Relaxed structures from a DFT study of these cases:
- MoOF4 adsorbed on a full inhibitor layer of butanethiol (bound by BuSH → C4H9S* + ½ H2; 5.9 per nm²) on bare Mo(110)
- the reaction [C4H9S]* + MoOF4 → F* + [C4H9S]MoOF3* at a full inhibitor layer of butanethiol (bound by BuSH → C4H9S* + ½ H2; 5.9 per nm²) on bare Mo(110)
- the reaction MoOF4 → MoOF3* + F* at a full inhibitor layer of butanethiol (bound by BuSH → C4H9S* + ½ H2; 5.9 per nm²) on bare Mo(110)
- MoOF4 adsorbed on a full inhibitor layer of butanethiol (bound by BuSH → C4H9S* + ½ H2; 5.9 per nm²), less one molecule per cell, on bare Mo(110)
- the reaction [C4H9S]* + MoOF4 → F* + [C4H9S]MoOF3* at a full inhibitor layer of butanethiol (bound by BuSH → C4H9S* + ½ H2; 5.9 per nm²), less one molecule per cell, on bare Mo(110)
- the reaction MoOF4 → MoF4* + O* at a full inhibitor layer of butanethiol (bound by BuSH → C4H9S* + ½ H2; 5.9 per nm²), less one molecule per cell, on bare Mo(110)
- the reaction MoOF4 → MoOF4* (between the inhibitors) at a full inhibitor layer of butanethiol (bound by BuSH → C4H9S* + ½ H2; 5.9 per nm²), less one molecule per cell, on bare Mo(110)
- the reaction MoOF4 → MoOF3* + F* at a full inhibitor layer of butanethiol (bound by BuSH → C4H9S* + ½ H2; 5.9 per nm²), less one molecule per cell, on bare Mo(110)

They can include metastable forms and reference structures, such as a clean host or a free molecule. Learned potentials proposed many of the starting structures, and made any amorphous part.

A slab (C36F4H81Mo89OS9, net moment 0.7 μB), relaxed in r2SCAN+rVV10 with the first 44 atoms held:
220
Lattice="12.9631 0 0 -6.1003 11.8623 0 0 0 30" pbc="T T F"
Mo 6.482 0 6
Mo 9.15 0.539 6
Mo 11.819 1.078 6
Mo 1.525 1.618 6
Mo 4.194 2.157 6
Mo 6.863 2.696 6
Mo 9.532 3.235 6
Mo -0.762 3.774 6
Mo 1.906 4.314 6
Mo 4.575 4.853 6
Mo 7.244 5.392 6
Mo -3.05 5.931 6
Mo -0.381 6.47 6
Mo 2.288 7.01 6
Mo 4.957 7.549 6
Mo 7.625 8.088 6
Mo -2.669 8.627 6
Mo 0 9.166 6
Mo 2.669 9.706 6
Mo 5.338 10.245 6
Mo -4.957 10.784 6
Mo -2.288 11.323 6
Mo 0 0 8.223
Mo 2.669 0.539 8.223
Mo 5.338 1.078 8.223
Mo 8.007 1.618 8.223
Mo 10.676 2.157 8.223
Mo 0.381 2.696 8.223
Mo 3.05 3.235 8.223
Mo 5.719 3.774 8.223
Mo 8.388 4.314 8.223
Mo -1.906 4.853 8.223
Mo 0.763 5.392 8.223
Mo 3.431 5.931 8.223
Mo 6.1 6.47 8.223
Mo 8.769 7.01 8.223
Mo -1.525 7.549 8.223
Mo 1.144 8.088 8.223
Mo 3.813 8.627 8.223
Mo 6.482 9.166 8.223
Mo -3.813 9.706 8.223
Mo -1.144 10.245 8.223
Mo 1.525 10.784 8.223
Mo 4.194 11.323 8.223
Mo 9.156 0.54 10.429
Mo 11.807 1.097 10.427
Mo 6.858 2.718 10.415
Mo 4.544 4.877 10.407
Mo 7.269 5.373 10.415
Mo 9.895 5.934 10.413
Mo 4.956 7.541 10.43
Mo 7.605 8.125 10.404
Mo 2.637 9.718 10.409
Mo 5.363 10.23 10.422
Mo 6.486 0 10.512
Mo 1.54 1.617 10.45
Mo 4.195 2.155 10.471
Mo 9.532 3.23 10.521
Mo -0.764 3.764 10.483
Mo 1.916 4.324 10.467
Mo -0.398 6.472 10.471
Mo 2.274 6.984 10.481
Mo -2.666 8.66 10.47
Mo 0.002 9.155 10.513
Mo -4.962 10.781 10.451
Mo -2.276 11.32 10.479
Mo 5.746 3.815 12.519
Mo 6.123 6.456 12.523
Mo 8.764 7.003 12.494
Mo 3.831 8.63 12.503
Mo 4.241 11.261 12.5
Mo 2.642 0.535 12.626
Mo 5.301 1.103 12.624
Mo 0.361 2.649 12.578
Mo 3.119 3.232 12.64
Mo -1.904 4.734 12.641
Mo 1.197 8.095 12.639
Mo -6.043 11.813 12.588
Mo 7.939 1.698 12.655
Mo -1.603 7.445 12.702
Mo 6.475 9.146 12.744
Mo -3.739 9.639 12.657
Mo -1.065 10.259 12.748
Mo 1.583 10.865 12.694
Mo 10.636 2.046 12.754
Mo 8.37 4.386 12.792
Mo 0.908 5.314 12.77
Mo 3.48 5.951 12.779
O 0.005 6.911 13.85
S 9.165 0.438 14.32
S 4.962 7.576 14.33
S 6.948 3.199 14.461
S -1.114 3.276 14.452
S 9.57 5.963 14.461
S 3.451 1.772 14.576
F 0.448 10.575 14.563
S 7.356 10.584 14.596
F 1.872 8.471 14.691
S -2.342 9.55 14.744
S 2.298 5.027 14.785
Mo -0.207 8.567 14.953
H 1.514 2.603 15.711
H 7.73 6.764 15.759
H 7.451 0.651 15.906
H 0.75 6.456 15.889
H -3.813 7.815 15.878
H 5.331 10.734 15.913
C 2.285 1.902 16.038
H 5.285 3.828 16.02
H 10.183 3.865 16.014
C 8.805 6.784 15.965
H -3.507 11.16 16.037
H 12.447 0.305 16.066
C 8.525 0.533 16.054
C 6.374 3.832 16.113
H 6.719 4.867 16.119
F -1.142 7.222 16.054
C 4.747 8.004 16.121
H 3.751 8.451 16.148
C 6.352 11.076 16.086
H 1.823 0.923 16.17
C -1.711 3.694 16.157
C 1.734 6.118 16.19
H 2.387 6.98 16.26
H 5.482 8.788 16.281
C -2.679 10.507 16.286
H 8.936 1.468 16.438
H -1.242 4.659 16.375
H 4.67 0.366 16.475
H 2.303 10.307 16.525
F 0.391 9.106 16.754
H -0.588 10.727 16.767
H 4.333 6.025 16.895
H -3.056 9.722 16.949
C -1.525 11.245 16.939
H 10.986 1.741 17.033
C 2.719 11.222 16.956
H 3.796 11.09 17.076
H 3.26 3.425 17.174
H 5.96 6.605 17.21
C 4.913 6.914 17.159
H 6.466 2.04 17.295
H -0.396 2.442 17.32
C 2.987 2.374 17.299
C 11.502 2.682 17.253
H 7.935 3.003 17.337
C 6.842 3.068 17.329
C 9.185 6.188 17.299
H 7.032 9.444 17.331
H 3.921 1.831 17.443
H 1.059 4.459 17.369
H 8.787 5.171 17.395
H -2.689 6.123 17.358
C 6.975 10.54 17.363
H -4.951 10.879 17.424
C 1.577 5.411 17.519
H 2.55 5.175 17.965
H -0.253 6.372 18.115
H 1.007 11.645 18.174
H -3.91 8.067 18.333
C 2.079 11.48 18.321
H 7.59 7.116 18.431
H 3.389 7.703 18.439
H 1.23 2.817 18.476
H 9.934 3.481 18.485
C 0.77 6.275 18.493
C 8.683 7.044 18.46
H 1.161 7.297 18.482
C 4.459 7.483 18.505
C -1.738 11.339 18.455
H 1.775 1.164 18.606
C 2.128 2.201 18.552
C 11.003 3.263 18.579
C 6.375 3.74 18.613
H 5.284 3.823 18.596
H 6.758 4.765 18.638
H 5.213 10.689 18.604
C 6.264 10.992 18.63
H 12.363 0.223 18.656
H 8.58 0.549 18.742
H -1.476 4.233 18.739
H 4.951 8.45 18.655
H -2.759 11.671 18.672
H -2.094 9.218 18.811
H 5.021 0.255 18.859
H 1.868 9.413 18.881
H -0.431 9.707 19.022
C -1.46 10.027 19.182
C 2.275 10.334 19.302
H 3.332 10.169 19.524
H 4.257 5.62 19.607
H 10.702 1.421 19.694
C 4.726 6.6 19.715
C 11.228 2.374 19.794
C 2.867 2.563 19.832
H 3.181 3.61 19.817
C 9.132 6.503 19.811
H 6.432 1.972 19.868
H -0.674 2.155 19.938
H 7.91 2.929 19.916
C 6.819 2.994 19.862
C 0.781 5.727 19.913
H 5.796 6.438 19.867
H -2.74 6.467 19.867
H 6.904 9.352 19.898
C 6.93 10.446 19.885
H -4.982 10.747 19.931
H 3.761 1.949 19.961
H 0.415 4.696 19.951
H 8.759 5.487 19.973
H 1.763 10.531 20.246
H 1.793 5.725 20.327
H -1.641 10.125 20.255
H 0.153 6.326 20.575
H 4.327 7.061 20.621
H 8.775 7.126 20.633
H 2.233 2.426 20.712
H 10.865 2.862 20.701
H 6.468 3.491 20.769
H 6.438 10.803 20.791

A slab (C36H81Mo88S9), relaxed in r2SCAN+rVV10 with the first 44 atoms held:
214
Lattice="12.9631 0 0 -6.1003 11.8623 0 0 0 27.5" pbc="T T F"
Mo 6.482 0 6
Mo 9.15 0.539 6
Mo 11.819 1.078 6
Mo 1.525 1.618 6
Mo 4.194 2.157 6
Mo 6.863 2.696 6
Mo 9.532 3.235 6
Mo -0.762 3.774 6
Mo 1.906 4.314 6
Mo 4.575 4.853 6
Mo 7.244 5.392 6
Mo -3.05 5.931 6
Mo -0.381 6.47 6
Mo 2.288 7.01 6
Mo 4.957 7.549 6
Mo 7.625 8.088 6
Mo -2.669 8.627 6
Mo 0 9.166 6
Mo 2.669 9.706 6
Mo 5.338 10.245 6
Mo -4.957 10.784 6
Mo -2.288 11.323 6
Mo 0 0 8.223
Mo 2.669 0.539 8.223
Mo 5.338 1.078 8.223
Mo 8.007 1.618 8.223
Mo 10.676 2.157 8.223
Mo 0.381 2.696 8.223
Mo 3.05 3.235 8.223
Mo 5.719 3.774 8.223
Mo 8.388 4.314 8.223
Mo -1.906 4.853 8.223
Mo 0.763 5.392 8.223
Mo 3.431 5.931 8.223
Mo 6.1 6.47 8.223
Mo 8.769 7.01 8.223
Mo -1.525 7.549 8.223
Mo 1.144 8.088 8.223
Mo 3.813 8.627 8.223
Mo 6.482 9.166 8.223
Mo -3.813 9.706 8.223
Mo -1.144 10.245 8.223
Mo 1.525 10.784 8.223
Mo 4.194 11.323 8.223
Mo 11.812 1.095 10.421
Mo 6.864 2.715 10.45
Mo 7.256 5.377 10.435
Mo -3.049 5.933 10.44
Mo 4.959 7.554 10.432
Mo 7.605 8.124 10.422
Mo 2.651 9.73 10.404
Mo 5.353 10.252 10.448
Mo 6.498 0.019 10.459
Mo 9.149 0.539 10.452
Mo 1.55 1.632 10.459
Mo 4.201 2.147 10.458
Mo 9.528 3.242 10.515
Mo -0.756 3.764 10.463
Mo 1.917 4.333 10.473
Mo 4.527 4.858 10.457
Mo -0.388 6.449 10.466
Mo 2.287 7.027 10.459
Mo -2.668 8.619 10.465
Mo -0.004 9.139 10.46
Mo -4.964 10.766 10.465
Mo -2.284 11.32 10.455
Mo 6.124 6.46 12.539
Mo 8.773 6.998 12.509
Mo 3.785 8.646 12.531
Mo 2.644 0.531 12.575
Mo 5.316 1.051 12.643
Mo 10.664 2.098 12.623
Mo 0.402 2.672 12.603
Mo 5.764 3.773 12.554
Mo 0.837 5.435 12.576
Mo 1.149 8.08 12.582
Mo -1.116 10.27 12.579
Mo 1.473 10.716 12.623
Mo 4.218 11.345 12.587
Mo -6.083 11.855 12.602
Mo 8.012 1.588 12.737
Mo -1.815 4.815 12.698
Mo 3.495 5.986 12.747
Mo -1.506 7.525 12.736
Mo 6.447 9.144 12.747
Mo -3.799 9.671 12.679
Mo 3.022 3.274 12.82
Mo 8.385 4.37 12.791
S -1.153 3.189 14.426
S 4.976 7.667 14.352
S 2.66 11.811 14.407
S 3.745 1.566 14.481
S 7.035 3.182 14.475
S 9.579 5.904 14.459
S -1.956 9.153 14.532
S 7.519 10.523 14.482
S 2.929 4.829 14.792
H 0.5 5.137 15.252
C 1.439 5.42 15.742
H 1.503 6.512 15.727
H 0.074 9.529 15.761
H 1.816 1.425 15.855
H 7.83 6.685 15.873
C 2.825 1.026 15.999
H 10.024 3.384 15.963
H 5.361 3.833 16.021
C 8.915 6.685 16.02
H -3.702 7.72 15.958
H 3.271 7.948 15.957
C -0.971 9.761 15.993
H 5.657 10.742 15.959
H -1.085 10.849 16.011
H -3.325 11.796 15.962
H 7.214 0.329 16.147
C 11.105 3.363 16.127
C 6.451 3.838 16.117
H 6.786 4.877 16.131
C 4.356 7.957 16.089
C 6.734 10.827 16.134
C 8.305 0.26 16.167
H 0.094 0.013 16.344
H 4.658 8.979 16.323
H 8.71 1.25 16.382
H -1.546 4.357 16.447
H 11.137 1.332 16.849
H 4.501 5.969 16.882
H 2.271 10.122 16.966
C 11.506 2.32 17.146
H 6.97 8.893 17.053
H 3.774 11.017 17.136
H -0.364 2.244 17.195
H 3.549 2.624 17.227
H 1.277 3.811 17.163
C 1.507 4.884 17.163
C 4.79 6.985 17.165
H -1.35 8.019 17.179
C 2.684 11.112 17.187
C 3.452 1.533 17.281
H 6.565 2.035 17.271
C 6.909 3.07 17.335
H 9.014 4.976 17.327
C 9.341 6.021 17.309
H 5.881 6.99 17.268
C -1.453 9.107 17.271
C 7.231 9.938 17.252
H -4.636 9.979 17.29
H 4.467 1.13 17.386
H 8.003 3.033 17.371
H -2.529 6.005 17.366
H -2.524 9.308 17.399
H 2.539 4.972 17.526
H -0.456 5.515 17.801
C 0.583 5.613 18.134
H 0.804 6.688 18.101
H 1.588 1.507 18.344
H 0.375 9.443 18.34
H 3.051 7.397 18.356
C 2.614 1.149 18.496
H 9.859 2.741 18.464
C 10.953 2.707 18.52
C 8.794 6.748 18.531
H 7.701 6.783 18.471
C 4.14 7.386 18.491
H -3.835 7.79 18.507
C -0.698 9.592 18.501
H 5.558 10.389 18.513
H 2.546 0.056 18.558
H 5.286 3.729 18.567
C 6.379 3.695 18.618
C 6.651 10.402 18.585
H -0.845 10.674 18.609
C 2.27 11.569 18.587
H 1.184 11.707 18.603
H 6.712 4.737 18.677
H 4.421 8.418 18.722
H 6.927 11.451 18.732
H 8.797 0.697 18.775
H -1.695 3.73 18.753
H 11.05 0.751 19.455
H 4.17 5.46 19.493
H 2.261 9.62 19.55
C 11.377 1.775 19.644
H 0.552 4.017 19.601
C 0.726 5.096 19.559
C 4.495 6.488 19.667
H -0.967 7.806 19.692
H 6.793 8.542 19.696
C 2.676 10.619 19.705
C 3.16 1.711 19.801
H -0.497 1.757 19.751
H 6.465 1.904 19.837
H 3.213 2.803 19.762
C 9.218 6.097 19.84
H 5.574 6.464 19.839
C -1.129 8.883 19.777
C 7.094 9.587 19.79
H 3.762 10.514 19.765
C 6.812 2.94 19.867
H 8.853 5.069 19.903
H 1.734 5.28 19.939
H -2.656 6.065 19.924
H -4.781 9.608 19.901
H 4.168 1.339 19.997
H 7.901 2.914 19.956
H -2.193 9.039 19.976
H 0.02 5.573 20.242
H 10.955 2.091 20.601
H 4.02 6.84 20.586
H -0.571 9.239 20.646
H 2.532 1.438 20.651
H 8.832 6.644 20.703
H 6.659 9.979 20.712
H 2.326 10.98 20.674
H 6.413 3.401 20.773

A slab (C36F4H81Mo89OS9), relaxed in r2SCAN+rVV10 with the first 44 atoms held:
220
Lattice="12.9631 0 0 -6.1003 11.8623 0 0 0 30" pbc="T T F"
Mo 6.482 0 6
Mo 9.15 0.539 6
Mo 11.819 1.078 6
Mo 1.525 1.618 6
Mo 4.194 2.157 6
Mo 6.863 2.696 6
Mo 9.532 3.235 6
Mo -0.762 3.774 6
Mo 1.906 4.314 6
Mo 4.575 4.853 6
Mo 7.244 5.392 6
Mo -3.05 5.931 6
Mo -0.381 6.47 6
Mo 2.288 7.01 6
Mo 4.957 7.549 6
Mo 7.625 8.088 6
Mo -2.669 8.627 6
Mo 0 9.166 6
Mo 2.669 9.706 6
Mo 5.338 10.245 6
Mo -4.957 10.784 6
Mo -2.288 11.323 6
Mo 0 0 8.223
Mo 2.669 0.539 8.223
Mo 5.338 1.078 8.223
Mo 8.007 1.618 8.223
Mo 10.676 2.157 8.223
Mo 0.381 2.696 8.223
Mo 3.05 3.235 8.223
Mo 5.719 3.774 8.223
Mo 8.388 4.314 8.223
Mo -1.906 4.853 8.223
Mo 0.763 5.392 8.223
Mo 3.431 5.931 8.223
Mo 6.1 6.47 8.223
Mo 8.769 7.01 8.223
Mo -1.525 7.549 8.223
Mo 1.144 8.088 8.223
Mo 3.813 8.627 8.223
Mo 6.482 9.166 8.223
Mo -3.813 9.706 8.223
Mo -1.144 10.245 8.223
Mo 1.525 10.784 8.223
Mo 4.194 11.323 8.223
Mo 9.137 0.544 10.445
Mo 11.811 1.103 10.424
Mo 6.848 2.721 10.423
Mo 4.531 4.853 10.438
Mo 7.267 5.37 10.427
Mo 9.906 5.936 10.421
Mo 4.976 7.541 10.405
Mo 7.61 8.119 10.401
Mo 2.644 9.733 10.433
Mo 5.359 10.233 10.43
Mo -4.97 10.773 10.447
Mo 6.481 0 10.491
Mo 1.542 1.634 10.469
Mo 4.196 2.15 10.453
Mo 9.537 3.239 10.514
Mo -0.763 3.761 10.481
Mo 1.912 4.33 10.47
Mo -0.398 6.479 10.459
Mo 2.297 7.006 10.484
Mo -2.674 8.65 10.46
Mo 0.009 9.158 10.523
Mo -2.287 11.32 10.455
Mo 5.75 3.773 12.533
Mo 6.138 6.455 12.506
Mo 8.779 6.991 12.494
Mo 4.279 11.321 12.483
Mo 2.633 0.523 12.583
Mo 5.32 1.072 12.622
Mo 7.971 1.639 12.607
Mo 0.345 2.64 12.581
Mo 1.157 8.136 12.631
Mo 3.889 8.648 12.571
Mo -3.769 9.619 12.635
Mo -1.115 10.289 12.643
Mo -6.036 11.811 12.609
Mo -1.888 4.716 12.656
Mo 0.837 5.378 12.679
Mo 3.506 6.004 12.687
Mo 6.471 9.147 12.749
Mo 10.641 2.065 12.765
Mo 3.09 3.214 12.778
Mo 8.365 4.387 12.801
Mo -1.533 7.422 12.751
Mo 1.532 10.927 12.875
O 0.086 6.952 13.971
F 2.443 9.185 14.04
S 9.205 0.478 14.366
S 5.004 7.546 14.381
S 6.96 3.227 14.51
S -1.141 3.274 14.502
S 2.385 4.861 14.55
S 9.588 5.967 14.473
S 3.564 1.604 14.561
S -2.362 9.54 14.616
S 7.367 10.552 14.613
Mo -0.246 8.676 14.917
F 0.599 10.571 14.864
H 0.333 5.346 15.694
H 1.663 2.421 15.767
H 7.705 6.676 15.764
H 5.272 10.669 15.831
H 1.806 0.677 15.938
H 7.504 0.774 15.949
H 5.195 3.975 15.928
H -3.899 7.794 15.897
H 3.218 7.934 15.906
C 2.362 1.614 15.995
H 9.961 3.53 15.957
C 1.368 5.485 16
H 1.564 6.555 16
C 8.776 6.745 15.973
C 8.575 0.65 16.102
C 6.276 3.945 16.092
H 6.651 4.968 16.139
C 4.297 7.903 16.06
C 6.308 10.883 16.1
C 11.035 3.536 16.165
F -1.155 7.473 16.193
F 1.227 8.469 16.241
H 12.497 0.099 16.255
H 4.62 8.919 16.284
C -2.574 10.221 16.35
H -3.254 11.065 16.294
H -1.647 4.555 16.44
H 8.988 1.59 16.467
H 2.418 10.419 16.58
H -3.087 9.393 16.846
H -0.912 11.523 16.757
H 4.356 5.937 16.924
H 11.098 1.54 16.974
H -0.501 9.839 16.974
C 2.753 11.357 17.033
C -1.307 10.57 17.116
H 6.241 2.122 17.219
C 11.412 2.552 17.249
C 4.689 6.951 17.165
H 6.625 9.043 17.184
H 3.824 11.274 17.232
C 3.066 1.802 17.324
C 6.643 3.136 17.316
H 8.894 5.089 17.345
C 9.177 6.147 17.302
H 5.778 6.907 17.264
C 6.818 10.115 17.307
H -5.055 10.214 17.347
H 3.94 1.148 17.383
H -0.463 2.519 17.361
H 3.449 2.825 17.384
H 7.731 3.033 17.378
H 1.36 3.834 17.382
C 1.593 4.9 17.371
H -2.698 6.202 17.398
H 2.635 5.005 17.693
H -0.36 5.55 17.996
H 0.948 11.769 18.106
H 0.894 6.698 18.331
H 2.974 7.466 18.342
C 2.001 11.59 18.344
H 1.23 2.09 18.425
H 9.678 3.015 18.436
C 0.671 5.627 18.356
H 7.446 6.836 18.392
H 8.788 7.949 18.416
H 1.853 0.463 18.488
C 2.156 1.516 18.517
H 5.042 3.868 18.544
C 8.536 6.885 18.474
C 4.06 7.437 18.471
C 10.765 2.958 18.575
C 6.131 3.767 18.602
H -2.082 8.453 18.64
H 4.365 8.476 18.632
H 5.163 10.51 18.637
C -1.592 10.571 18.626
C 6.252 10.616 18.629
H 6.525 4.785 18.686
H 6.449 11.69 18.706
H 8.462 0.649 18.819
H -1.879 3.974 18.831
H 1.783 9.499 18.825
H -2.589 10.985 18.808
H -0.887 11.234 19.138
H -0.46 8.814 19.188
C -1.492 9.168 19.218
C 2.108 10.421 19.312
H 10.696 1.01 19.529
H 4.082 5.582 19.606
H 3.137 10.274 19.649
C 11.074 2.015 19.728
C 4.419 6.616 19.701
C 2.817 1.84 19.849
H 6.12 1.942 19.773
C 6.508 2.962 19.837
H 0.531 4.02 19.811
C 0.773 5.086 19.775
C 8.974 6.321 19.819
H 6.625 8.827 19.798
C 6.844 9.897 19.833
H -0.811 1.934 19.896
H 3.086 2.898 19.899
H 7.595 2.892 19.942
H 8.695 5.268 19.911
H -2.904 6.387 19.932
H 5.499 6.592 19.867
H -5.031 10.007 19.858
H 3.731 1.259 19.986
H 1.782 5.208 20.175
H 1.49 10.579 20.199
H -1.837 9.141 20.254
H 0.085 5.605 20.446
H 3.954 7.036 20.596
H 2.153 1.625 20.69
H 10.62 2.367 20.656
H 6.113 3.416 20.748
H 8.517 6.863 20.65
H 6.446 10.29 20.771

A slab (C36F4H81Mo89OS9), relaxed in r2SCAN+rVV10 with the first 44 atoms held:
220
Lattice="12.9631 0 0 -6.1003 11.8623 0 0 0 30" pbc="T T F"
Mo 6.482 0 6
Mo 9.15 0.539 6
Mo 11.819 1.078 6
Mo 1.525 1.618 6
Mo 4.194 2.157 6
Mo 6.863 2.696 6
Mo 9.532 3.235 6
Mo -0.762 3.774 6
Mo 1.906 4.314 6
Mo 4.575 4.853 6
Mo 7.244 5.392 6
Mo -3.05 5.931 6
Mo -0.381 6.47 6
Mo 2.288 7.01 6
Mo 4.957 7.549 6
Mo 7.625 8.088 6
Mo -2.669 8.627 6
Mo 0 9.166 6
Mo 2.669 9.706 6
Mo 5.338 10.245 6
Mo -4.957 10.784 6
Mo -2.288 11.323 6
Mo 0 0 8.223
Mo 2.669 0.539 8.223
Mo 5.338 1.078 8.223
Mo 8.007 1.618 8.223
Mo 10.676 2.157 8.223
Mo 0.381 2.696 8.223
Mo 3.05 3.235 8.223
Mo 5.719 3.774 8.223
Mo 8.388 4.314 8.223
Mo -1.906 4.853 8.223
Mo 0.763 5.392 8.223
Mo 3.431 5.931 8.223
Mo 6.1 6.47 8.223
Mo 8.769 7.01 8.223
Mo -1.525 7.549 8.223
Mo 1.144 8.088 8.223
Mo 3.813 8.627 8.223
Mo 6.482 9.166 8.223
Mo -3.813 9.706 8.223
Mo -1.144 10.245 8.223
Mo 1.525 10.784 8.223
Mo 4.194 11.323 8.223
Mo 9.161 0.528 10.413
Mo 11.809 1.112 10.41
Mo 6.866 2.7 10.439
Mo 4.569 4.875 10.432
Mo 2.258 7.035 10.387
Mo -2.637 8.618 10.38
Mo -0.005 9.198 10.437
Mo 2.661 9.724 10.411
Mo 5.371 10.208 10.4
Mo -4.944 10.79 10.41
Mo 1.553 1.643 10.47
Mo 4.178 2.142 10.5
Mo 9.519 3.223 10.533
Mo -0.788 3.762 10.483
Mo 1.899 4.326 10.46
Mo 7.245 5.379 10.523
Mo 9.893 5.929 10.469
Mo -0.389 6.462 10.488
Mo 4.961 7.54 10.477
Mo 7.601 8.063 10.501
Mo -2.3 11.341 10.451
Mo 0.377 11.859 10.492
Mo -0.003 0.047 12.512
Mo 5.772 3.699 12.537
Mo 8.804 7.138 12.542
Mo 4.248 11.281 12.465
Mo 5.308 1.003 12.648
Mo 0.373 2.723 12.615
Mo 0.728 5.349 12.65
Mo 3.334 5.955 12.581
Mo 1.25 8.117 12.599
Mo 3.918 8.626 12.554
Mo -3.721 9.68 12.558
Mo -1.103 10.197 12.624
Mo 2.609 0.485 12.725
Mo 7.941 1.571 12.676
Mo 10.628 2.101 12.743
Mo -1.459 7.552 12.661
Mo 6.55 9.287 12.673
Mo 3.138 3.227 12.771
Mo 8.363 4.376 12.839
Mo -1.966 4.823 12.753
Mo 1.593 10.737 12.761
Mo 5.946 6.405 13.012
O 1.774 6.589 13.875
S 9.373 0.447 14.31
S -4.956 10.784 14.276
S 7.138 2.985 14.437
F -1.843 6.356 14.406
S -1.13 3.302 14.463
S 4.369 4.905 14.452
S 7.864 6.141 14.476
S 5.278 8.305 14.51
S 3.627 1.639 14.566
S 0.221 9.801 14.595
Mo 0.071 7.312 14.91
F 0.286 5.509 15.631
H 2.405 5.035 15.819
H 4.255 9.929 15.85
H 3.336 6.497 15.936
H 3.34 8.436 15.9
H 0.465 11.78 15.899
H 1.686 1.394 15.971
C 3.413 5.416 15.99
C 4.34 8.856 16.014
C 9.419 0.549 16.141
C 2.665 1.841 16.149
H 5.473 2.84 16.078
F 1.527 7.791 16.133
C -5.049 10.549 16.097
C 0.028 10.807 16.147
H 2.514 2.918 16.232
C 6.485 3.239 16.152
C -1.565 3.684 16.242
H 6.421 4.323 16.211
H -1.806 4.743 16.209
C 7.663 6.618 16.244
H 7.623 7.708 16.223
H 7.011 9.953 16.236
H 11.498 1.07 16.308
H 8.995 1.526 16.343
F -1.191 7.836 16.301
H -3.698 8.87 16.26
H -2.926 10.41 16.337
H -1.047 10.947 16.26
H 10.493 3.108 16.45
H 6.661 6.266 16.496
H -5.221 11.534 16.539
H 2.625 11.647 16.499
C -3.822 9.878 16.667
H 5.067 11.271 16.71
C 10.773 0.421 16.804
H 0.494 3.769 16.77
H -3.296 6.544 17.018
H 8.802 5.015 17.094
C -0.431 3.395 17.208
C 8.688 6.097 17.223
H 1.668 9.878 17.186
H 3.466 0.205 17.298
H 7.189 1.575 17.304
H -0.312 2.317 17.332
C 7.22 2.664 17.343
H 8.273 2.965 17.332
H 4.101 3.87 17.327
C 3.992 4.955 17.307
C 3.37 1.289 17.371
H 4.397 1.67 17.41
H 5.055 7.424 17.446
C 4.934 8.507 17.362
C 0.63 10.157 17.378
H 4.999 5.36 17.453
H 5.935 8.936 17.487
H 0.111 9.216 17.563
H -1.372 6.016 17.984
H 0.357 5.932 18.069
C -3.913 9.854 18.189
C 10.62 0.768 18.289
H 10.441 1.843 18.392
H 2.133 4.912 18.375
H 2.921 6.461 18.41
H -2.485 8.237 18.443
H 3.049 8.534 18.387
H 3.876 10.07 18.396
C 3.113 5.386 18.477
C 4.036 8.992 18.496
H 8.134 9.327 18.479
H 1.294 11.861 18.508
H 1.634 1.228 18.626
C -0.623 4.054 18.579
C -0.553 5.577 18.552
H -4.051 10.877 18.555
C 0.558 11.059 18.607
H 9.716 0.281 18.673
C 2.642 1.651 18.661
H 2.504 2.735 18.707
H 5.539 2.921 18.673
C 6.609 3.14 18.661
H 6.688 4.228 18.709
H 7.172 6.101 18.749
C 8.223 6.397 18.652
H -1.81 9.833 18.655
H -0.419 11.557 18.654
H 8.233 7.474 18.818
C -2.696 9.227 18.849
H -0.26 0.917 18.87
H -1.576 3.737 19.02
H 5.936 11.155 19.005
C 11.81 0.353 19.14
H 0.155 3.663 19.247
H 9.112 4.636 19.545
H -0.589 5.983 19.567
C 9.052 5.712 19.726
H -2.893 6.099 19.743
H 8.352 2.589 19.843
C 3.717 5.039 19.832
H 3.47 0.073 19.907
C 3.357 1.16 19.914
C 7.262 2.523 19.892
H 4.727 5.446 19.932
C 4.621 8.679 19.866
H -2.822 9.147 19.932
H 1.803 9.846 19.9
C 0.813 10.304 19.905
H 7.001 1.47 19.997
H 4.359 1.588 19.993
H 3.795 3.959 19.973
H 4.729 7.602 20.004
H 5.611 9.126 19.985
H 0.082 9.503 20.04
H 11.621 0.526 20.201
H 3.113 5.438 20.65
H 8.617 5.86 20.716
H 3.987 9.055 20.671
H 2.808 1.433 20.817
H 6.941 3.038 20.801
H 0.753 10.964 20.775
